Relaxed structures: amorphous Sn31Zr27Ga23In19 oxide

A learned potential made each cell by melting and quenching, and DFT then relaxed it at 0 K.

A cell of the glass, with its volume free (Ga9In7O66Sn11Zr10), relaxed in r2SCAN+rVV10:
103
Lattice="10.8867 0 0 0 10.8867 0 0 0 10.8867" pbc="T T T"
O 0.763 5.756 0.221
O 1.835 0.507 0.336
Ga 2.491 5.203 0.441
Sn 6.962 4.446 0.544
Sn 0.044 7.595 0.506
Sn 5.302 7.227 0.642
O 4.776 0.629 0.878
O 9.552 10.468 0.94
O 1.384 3.226 1.05
O 6.496 2.504 1.215
In 3.232 10.124 1.194
In 0.057 1.181 1.289
O 5.308 5.323 1.444
In 10.283 4.594 1.497
O 9.513 6.596 1.527
O 6.978 7.961 1.509
O 3.734 8.13 1.579
O 9.572 2.625 1.79
Sn 7.601 9.844 1.892
O 0.949 8.265 2.169
O 2.756 5.295 2.314
O 7.689 4.644 2.499
Zr 5.427 1.274 2.729
O 7.706 0.758 2.828
O 5.728 10.006 2.821
Ga 8.144 2.678 2.905
O 4.023 2.916 3.019
Sn 2.045 3.361 2.993
O 1.146 1.504 3.07
In 7.991 6.823 3.059
In 2.641 7.24 3.138
O 3.258 10.676 3.289
O 8.741 9.073 3.356
O 0.245 4.208 3.481
Zr 5.362 4.641 3.473
O 6.411 2.817 3.724
Ga 10.729 8.325 3.704
O 6.01 6.524 3.822
O 9.739 6.855 4.148
O 0.151 10.077 4.158
In 9.162 0.127 4.525
Sn 1.695 0.38 4.631
O 3.896 7.992 4.642
Sn 4.697 9.838 4.62
O 8.79 2.286 4.714
O 5.632 0.746 4.836
O 1.305 7.451 4.774
O 3.832 5.301 4.958
O 2.061 2.956 5.059
Zr 10.637 3.397 5.374
O 6.21 4.355 5.445
O 9.069 4.735 5.649
O 0.163 1.291 5.674
Zr 6.577 2.297 5.772
Zr 5.371 6.937 5.84
Ga 10.028 6.342 5.856
O 3.224 10.816 5.851
Ga 3.461 3.657 6.024
O 7.478 6.94 5.975
O 5.909 8.935 5.985
O 0.595 5.208 6.194
Zr 2.235 6.426 6.311
O 8.297 10.462 6.255
Ga 7.829 8.73 6.575
O 4.694 2.449 6.692
Sn 7.502 5.046 6.855
O 9.715 7.852 6.895
O 0.839 10.09 7.169
O 3.852 7.36 7.285
O 7.569 3.064 7.437
O 2.979 4.729 7.409
O 10.295 2.871 7.456
O 5.815 5.786 7.642
Sn 0.144 0.992 7.738
Zr 3.831 0.626 7.76
O 1.436 7.284 7.966
O 1.998 1.658 8.117
Zr 0.008 8.723 8.284
O 8.723 5.421 8.406
O 7.393 8.402 8.423
O 5.816 0.275 8.468
O 3.265 9.892 8.596
O 9.845 10.556 8.786
In 4.493 4.753 8.858
Zr 9.049 3.28 9.022
Sn 3.088 8.007 9.078
Ga 6.226 9.547 9.238
Ga 8.153 6.922 9.373
O 4.005 1.727 9.532
O 8.025 1.727 9.778
O 6.006 3.627 9.818
O 10.828 2.055 9.881
O 9.627 7.926 9.89
Sn 2.058 2.221 10.117
O 2.991 3.969 10.098
O 4.907 8.625 10.104
Ga 8.839 0.132 10.211
O 1.377 8.575 10.179
Zr 5.875 1.573 10.271
O 3.687 6.387 10.262
O 6.767 6.258 10.397
O 8.862 4.328 10.755
O 7.113 10.365 10.753

A cell of the glass, with its volume free (Ga8In6O63Sn11Zr10), relaxed in r2SCAN+rVV10:
98
Lattice="10.7382 0 0 0 10.7382 0 0 0 10.7382" pbc="T T T"
O 5.357 3.605 0
O 6.611 9.701 0.137
Ga 7.116 3.524 0.564
Sn 5.889 7.77 0.645
O 9.277 9.403 0.699
O 8.457 2.111 0.822
Ga 3.679 2.924 0.791
O 10.259 6.675 0.832
Ga 8.041 0.243 0.855
O 4.064 1.083 1.034
O 7.716 5.295 1.108
Ga 0.863 1.369 1.244
Zr 0.775 5.025 1.284
Zr 0.394 8.545 1.367
O 1.669 3.009 1.541
O 4.826 6.282 1.678
O 4.415 8.999 1.683
O 1.627 10.552 2.034
O 7.047 7.634 2.269
O 6.923 3.213 2.434
O 10.253 1.313 2.53
O 3.869 3.558 2.591
O 9.772 4.198 2.559
O 1.803 7.68 2.582
O 7.8 10.608 2.642
Zr 3.802 0.014 2.722
Ga 8.838 2.605 2.725
Ga 8.479 5.503 2.847
Sn 3.792 7.461 3.011
Zr 5.548 4.592 3.088
Sn 8.42 8.692 3.134
O 1.428 5.288 3.186
O 10.347 9.275 3.219
O 9.453 6.942 3.426
O 5.334 0.884 3.652
Zr 2.068 3.465 3.82
Zr 0.631 0.369 4.001
O 2.662 1.25 3.993
O 7.233 5.264 4.192
O 3.929 9.119 4.16
O 4.604 6.111 4.301
Sn 7.155 0.527 4.432
Zr 0.606 7.1 4.416
O 8.384 2.114 4.521
O 0.567 2.372 4.738
O 7.461 9.218 4.823
O 5.516 3.493 4.875
O 1.319 9.413 5.112
O 2.44 7.104 5.298
O 2.917 4.135 5.37
O 9.941 0.234 5.54
In 4.453 1.78 5.497
O 0.208 5.486 5.514
O 10.026 7.873 6.022
Sn 3.116 8.936 6.033
O 6.15 0.549 6.092
Sn 6.816 4.412 6.132
Zr 9.95 2.406 6.241
Sn 3.684 5.787 6.206
O 8.797 4.116 6.368
In 6.592 8.176 6.428
O 3.589 0.054 6.482
O 7.536 6.355 6.736
O 4.604 7.727 6.702
Sn 9.524 6.006 6.762
Sn 0.056 9.565 6.771
O 3.517 2.528 7.31
O 5.167 4.976 7.288
O 6.488 2.893 7.459
O 0.883 0.54 7.61
O 8.895 1.562 7.679
O 1.877 8.704 7.674
Ga 2.701 0.976 7.807
In 6.967 0.825 7.941
O 2.591 5.81 7.935
O 7.264 9.413 7.91
O 0.104 3.174 7.987
O 10.078 6.112 8.647
Zr 4.884 3.269 8.674
O 10.12 9.343 8.665
In 1.452 4.414 8.983
O 5.317 1.245 9.115
In 2.641 7.432 9.303
O 2.753 0.137 9.427
Ga 0.962 10.298 9.378
Zr 9.5 2.343 9.473
O 8.035 3.911 9.618
Sn 8.326 9.13 9.564
O 8.261 0.494 9.734
O 3.018 3.223 9.79
O 4.544 8.197 9.862
O 7.596 7.28 10.017
Sn 8.933 5.691 10.24
O 0.215 1.055 10.319
In 4.587 10.379 10.25
O 10.481 4.067 10.486
O 1.411 8.803 10.453
O 1.987 5.819 10.629

A cell of the glass, with its volume free (Ga8In8O64Sn11Zr9), relaxed in r2SCAN+rVV10:
100
Lattice="10.7594 0 0 0 10.7594 0 0 0 10.7594" pbc="T T T"
O 9.758 10.134 0
O 4.698 8.036 0.054
Sn 3.306 2.726 0.193
Zr 8.979 2.941 0.331
O 0.064 1.976 0.415
O 1.667 9.192 0.501
O 5.377 5.251 0.617
O 7.343 8.823 0.711
Ga 6.308 1.215 0.873
O 2.375 1.067 1.01
O 9.854 7.155 1.095
O 7.919 4.691 1.192
Ga 1.104 7.351 1.241
O 5.172 10.53 1.152
O 2.734 6.419 1.286
O 7.955 1.607 1.42
O 4.966 2.451 1.374
Sn 9.157 8.998 1.477
Sn 5.555 8.664 1.764
O 2.515 3.517 1.955
O 10.03 3.481 2.182
In 2.341 10.018 2.341
Zr 0.878 2.252 2.383
Sn 6.324 5.142 2.42
O 0.346 0.26 2.51
Zr 9.482 5.353 2.667
O 0.783 5.803 2.815
O 3.809 8.659 2.839
O 0.898 8.435 2.9
Zr 2.784 5.321 2.999
O 7.667 6.529 3.007
O 4.751 6.099 3.227
O 8.668 9.479 3.255
In 4.481 2.228 3.48
O 6.193 3.573 3.625
O 3.012 0.727 3.705
O 6.159 8.514 3.71
In 10.064 0.021 4.28
O 0.854 2.4 4.352
O 3.402 3.801 4.425
O 8.689 4.367 4.352
O 9.781 6.729 4.403
Ga 0.828 7.265 4.361
O 5.967 1.18 4.634
Sn 4.436 7.751 4.596
Zr 8.01 7.957 4.632
O 2.67 6.744 4.666
O 8.979 1.57 5.082
Zr 7.397 2.839 5.175
Ga 2.614 0.089 5.402
O 0.824 5.068 5.497
O 9.31 9.221 5.551
O 4.044 9.57 5.624
Sn 1.93 3.3 5.753
O 0.839 10.54 5.779
Sn 9.616 5.211 6.022
O 6.732 8.783 6.138
Sn 5.886 10.57 6.065
O 5.182 6.594 6.194
O 0.877 7.828 6.222
O 8.086 6.546 6.306
O 2.963 1.588 6.463
O 5.822 3.416 6.752
O 8.546 3.665 6.786
O 7.32 1.312 6.941
Ga 4.779 4.904 6.985
O 2.985 4.53 7.11
In 1.848 6.276 7.134
Sn 10.515 9.227 7.117
Zr 9.549 1.875 7.197
O 0.552 2.894 7.164
O 5.022 0.419 7.738
Zr 6.735 7.17 7.686
O 9.386 10.742 7.848
O 10.637 5.584 7.891
Ga 3.25 1.126 8.253
Sn 6.213 2.14 8.396
O 3.098 7.327 8.511
O 9.299 8.147 8.465
O 5.449 5.646 8.641
O 6.519 8.851 8.694
O 0.893 9.757 8.659
O 9.494 2.373 9.12
In 0.699 3.679 9.148
O 1.829 1.835 9.297
O 4.4 2.287 9.292
O 7.843 6.23 9.303
In 8.22 9.879 9.344
Ga 2.1 8.592 9.441
O 3.133 10.316 9.362
Sn 9.846 6.505 9.585
O 6.688 0.623 9.818
O 7.098 3.27 9.804
In 5.073 9.859 9.759
O 2.598 4.358 10.006
O 0.962 7.098 10.038
Ga 6.71 5.028 10.106
In 3.77 6.164 10.22
Zr 0.91 0.293 10.395
O 10.154 4.711 10.444

A cell of the glass, with its volume free (Ga8In6O63Sn11Zr10), relaxed in r2SCAN+rVV10:
98
Lattice="10.6844 0 0 0 10.6844 0 0 0 10.6844" pbc="T T T"
O 0.695 10.126 0.119
Zr 4.347 7.906 0.178
O 7.793 2.253 0.252
O 1.717 4.86 0.531
Sn 5.88 3.074 0.579
In 7.74 5.897 0.551
O 7.45 10.17 0.648
Sn 9.985 8.79 0.736
O 2.824 1.173 0.774
O 0.513 2.512 1.176
O 5.981 6.957 1.341
O 5.037 9.554 1.339
Ga 8.302 0.933 1.441
O 8.448 7.755 1.404
O 9.582 5.197 1.514
Ga 0.588 5.976 1.534
O 0.582 7.773 1.937
O 9.718 10.46 1.863
Zr 0.972 0.66 1.972
O 7.002 4.314 2.006
O 3.466 7.336 1.997
Sn 6.826 8.763 2.076
Sn 4.07 0.453 2.185
O 5.515 1.913 2.201
In 2.297 3.64 2.32
O 4.277 4.469 2.377
O 2.366 9.884 2.39
O 8.542 1.975 2.913
Zr 8.848 3.959 3.003
O 1.568 5.549 3.093
Sn 4.851 6.385 3.109
O 2.626 1.745 3.255
Zr 2.145 8.148 3.422
O 7.42 10.05 3.454
In 5.596 3.402 3.775
O 6.076 7.919 3.763
O 0.156 0.733 3.907
O 0.192 3.554 3.96
O 4.538 10.507 4.007
O 9.253 5.507 4.387
In 8.784 0.537 4.501
O 3.552 7.212 4.581
O 7.546 3.543 4.699
O 5.346 5.292 4.727
O 0.756 7.407 4.818
Sn 0.613 5.393 4.894
Ga 0.403 2.123 5.085
Zr 6.098 9.577 5.133
O 2.018 9.754 5.065
O 4.663 2.312 5.249
Zr 3.355 0.692 5.449
O 6.978 0.678 5.623
O 2.435 4.876 5.781
Ga 4.028 5.955 5.932
O 9.571 1.87 6.136
O 1.889 2.072 6.124
Sn 8.454 4.657 6.08
O 9.458 9.784 6.058
Zr 0.617 8.887 6.244
O 4.495 10.029 6.498
O 10.424 4.679 6.655
O 6.897 8.753 6.714
In 6.065 2.166 6.823
O 7.439 6.171 6.834
O 10.148 7.34 7.208
Sn 2.766 3.504 7.306
O 4.648 4.392 7.313
O 4.716 7.025 7.299
O 2.182 8.269 7.524
O 7.45 3.691 7.585
Zr 9.35 0.516 7.692
O 4.02 1.827 7.655
Zr 8.281 7.912 7.772
Ga 4.065 8.75 7.774
O 0.413 10.198 7.968
O 7.302 1.221 8.304
Zr 6.025 5.586 8.292
O 2.153 5.116 8.477
In 0.198 5.863 8.501
O 8.435 9.65 8.906
O 1.834 2.536 8.984
O 3.179 10.144 9.118
O 9.775 1.854 9.169
O 5.427 8.88 9.242
Ga 8.295 3.098 9.264
O 7.518 6.802 9.32
Sn 1.476 9.06 9.298
Sn 6.625 10.462 9.532
Sn 3.451 1.42 9.583
O 9.831 4.368 9.555
O 10.546 7.673 9.801
O 6.824 4.335 9.934
O 4.706 6.075 9.899
Ga 0.358 2.97 10.059
Ga 3.158 5.08 10.054
O 5.365 1.198 10.225
O 2.566 7.608 10.164
O 4.073 3.419 10.329

A cell of the glass, with its volume free (Ga9In7O64Sn11Zr9), relaxed in r2SCAN+rVV10:
100
Lattice="10.6757 0 0 0 10.6757 0 0 0 10.6757" pbc="T T T"
Sn 5.782 7.809 0.138
O 4.738 1.664 0.249
O 0.22 5.519 0.298
O 9.976 2.624 0.49
O 4.68 9.486 0.54
O 9.617 7.738 0.609
O 9.17 0.132 0.79
O 7.041 2.841 0.808
O 8.416 4.899 0.794
In 2.286 5.108 0.801
O 2.516 0.507 0.926
O 1.909 3.039 0.88
O 2.49 7.199 1.159
Ga 2.365 9.126 1.192
O 4.27 4.23 1.395
In 6.074 0.037 1.511
O 7.111 8.759 1.545
Ga 9.459 6.145 1.617
Zr 6.43 4.556 1.688
Ga 9.472 9.242 1.65
Sn 3.531 2.295 1.81
O 5.181 6.86 1.908
O 0.677 9.488 2.045
Zr 8.919 1.981 2.116
O 7.621 6.036 2.701
Ga 3.468 7.033 2.793
O 7.311 0.993 2.862
Ga 6.632 7.54 2.854
O 4.605 0.842 2.994
O 3.278 8.902 2.962
O 2.285 5.496 3.141
O 8.237 3.537 3.203
O 10.469 1.365 3.373
O 5.501 3.454 3.44
O 9.952 6.35 3.386
O 9.121 9.298 3.441
O 2.778 2.866 3.716
Sn 0.314 9.944 3.996
Ga 3.959 4.323 4.225
Ga 0.92 6.051 4.244
Sn 6.041 1.669 4.339
O 4.289 6.192 4.339
O 0.024 4.233 4.438
Sn 8.699 5.05 4.443
O 6.322 8.116 4.465
O 0.995 8.089 4.621
In 3.609 10.125 4.573
Sn 0.984 2.501 4.696
O 1.715 0.445 4.975
O 6.814 5.511 5.136
O 6.542 10.535 5.134
In 8.063 9.138 5.233
O 4.447 0.962 5.808
Zr 5.274 7.045 5.887
O 10.021 9.837 5.891
O 6.934 2.291 6.021
O 4.584 3.957 6.015
O 8.961 7.273 6.103
O 4.083 8.686 6.076
O 0.911 6.089 6.158
O 10.408 1.889 6.256
O 2.018 3.384 6.379
O 8.644 4.397 6.451
Sn 0.147 7.978 6.518
Sn 6.559 4.13 6.597
O 6.674 8.443 6.893
Zr 5.88 10.414 7.078
In 3.726 2.382 7.191
O 1.584 9.189 7.209
In 0.747 0.389 7.288
Ga 9.467 3.003 7.326
O 3.615 6.265 7.345
O 6.242 5.976 7.621
Zr 1.728 4.969 7.673
O 7.745 0.076 7.794
Zr 7.938 7.179 7.978
Zr 3.034 8.161 8.192
O 5.142 1.242 8.385
O 4.52 9.531 8.418
O 2.375 1.258 8.544
O 5.594 3.661 8.469
O 0.153 3.788 8.468
O 9.706 8.437 8.465
O 1.273 6.85 8.624
O 8.249 2.953 8.808
Sn 4.761 5.414 9.041
O 9.154 5.905 8.974
O 10.357 0.57 9.066
O 2.949 4.572 9.322
Zr 8.621 10.157 9.436
O 7.291 8.324 9.535
O 4.266 7.241 9.647
Sn 6.437 2.212 9.678
Ga 10.494 7.085 9.732
Zr 3.774 0.152 9.792
O 2.326 9.285 9.896
Sn 9.501 4.175 10.003
O 6.923 0.358 10.255
In 0.935 1.484 10.492
O 6.152 5.679 10.503

A cell of the glass, with its volume free (Ga7In7O63Sn11Zr10), relaxed in r2SCAN+rVV10:
98
Lattice="10.8213 0 0 0 10.8213 0 0 0 10.8213" pbc="T T T"
O 4.389 4.733 0.243
O 0.203 8.126 0.191
O 1.873 1.169 0.271
Sn 6.802 0.529 0.364
Ga 3.404 7.82 0.405
O 4.993 1.668 0.527
O 10.207 2.522 0.461
O 2.824 9.565 0.502
O 1.437 5.374 0.585
O 5.238 7.506 0.703
Zr 0.744 10.057 0.896
O 6.826 4.778 0.99
Sn 10.415 6.294 1.002
O 7.582 2.176 1.355
O 8.579 6.966 1.616
Zr 5.221 3.359 1.698
In 8.461 9.058 1.736
O 9.798 0.044 1.785
O 6.73 10.278 2.1
O 3.154 7.095 2.151
Zr 9.477 1.989 2.26
O 3.439 3.733 2.411
O 9.172 4.153 2.467
Sn 2.111 5.383 2.474
Ga 4.842 7.74 2.619
Sn 7.621 5.439 2.696
O 1.053 9.538 2.704
O 0.26 6.378 2.899
O 0.961 3.77 3.085
O 4.322 9.42 3.269
O 4.843 1.649 3.435
O 6.266 4.019 3.388
O 6.284 6.932 3.377
O 8.768 8.721 3.744
Sn 5.788 10.7 3.819
O 9.873 2.218 4.191
In 2.442 10.02 4.183
Zr 2.668 3.014 4.252
O 1.759 1.198 4.377
Zr 10.318 4.477 4.374
O 2.799 5.234 4.369
O 8.492 5.811 4.449
In 10.651 8.136 4.485
O 7.218 1.014 4.723
O 1.852 8.134 4.79
Sn 7.468 7.514 4.947
In 6.004 2.75 5.025
O 6.535 9.316 5.145
O 10.555 10.336 5.283
O 0.243 6.004 5.508
Zr 0.158 1.45 5.737
O 1.182 3.419 5.654
In 8.441 10.288 5.674
O 4.033 2.932 5.774
Zr 2.325 6.516 5.86
O 4.201 7.049 5.945
O 3.402 10.633 5.982
O 9.041 8.148 6.126
O 9.586 3.635 6.221
O 6.925 6.781 6.774
O 6.819 3.251 6.881
O 9.165 0.924 7.13
In 3.232 1.666 7.266
Ga 8.494 2.676 7.351
Ga 5.213 7.082 7.415
O 1.727 8.398 7.395
Ga 3.156 9.498 7.393
In 0.207 4.48 7.494
O 1.072 1.641 7.627
O 5.366 1.148 7.785
O 1.905 5.768 7.802
O 7.531 9.683 7.819
Sn 8.469 7.478 7.986
O 4.779 8.816 7.956
O 10.117 6.279 8.217
Ga 5.852 10.273 8.301
Ga 5.679 2.94 8.36
O 9.882 8.794 8.631
O 2.961 0.047 8.686
O 3.869 3.203 8.697
O 4.729 5.9 8.728
O 9.594 3.107 8.799
Zr 0.76 7.557 8.857
Sn 8.961 10.586 8.977
O 1.3 3.783 9.259
O 7.731 1.385 9.549
O 6.733 3.98 9.471
O 7.269 7.14 9.499
Zr 2.916 4.948 9.58
Sn 0.563 2.012 9.656
O 10.696 0.154 9.841
O 2.568 7.093 9.822
O 5.419 10.291 10.139
Sn 5.994 5.891 10.308
Sn 3.636 0.389 10.506
Zr 8.462 3.532 10.542
O 9.41 5.203 10.566
O 8.1 9.849 10.684
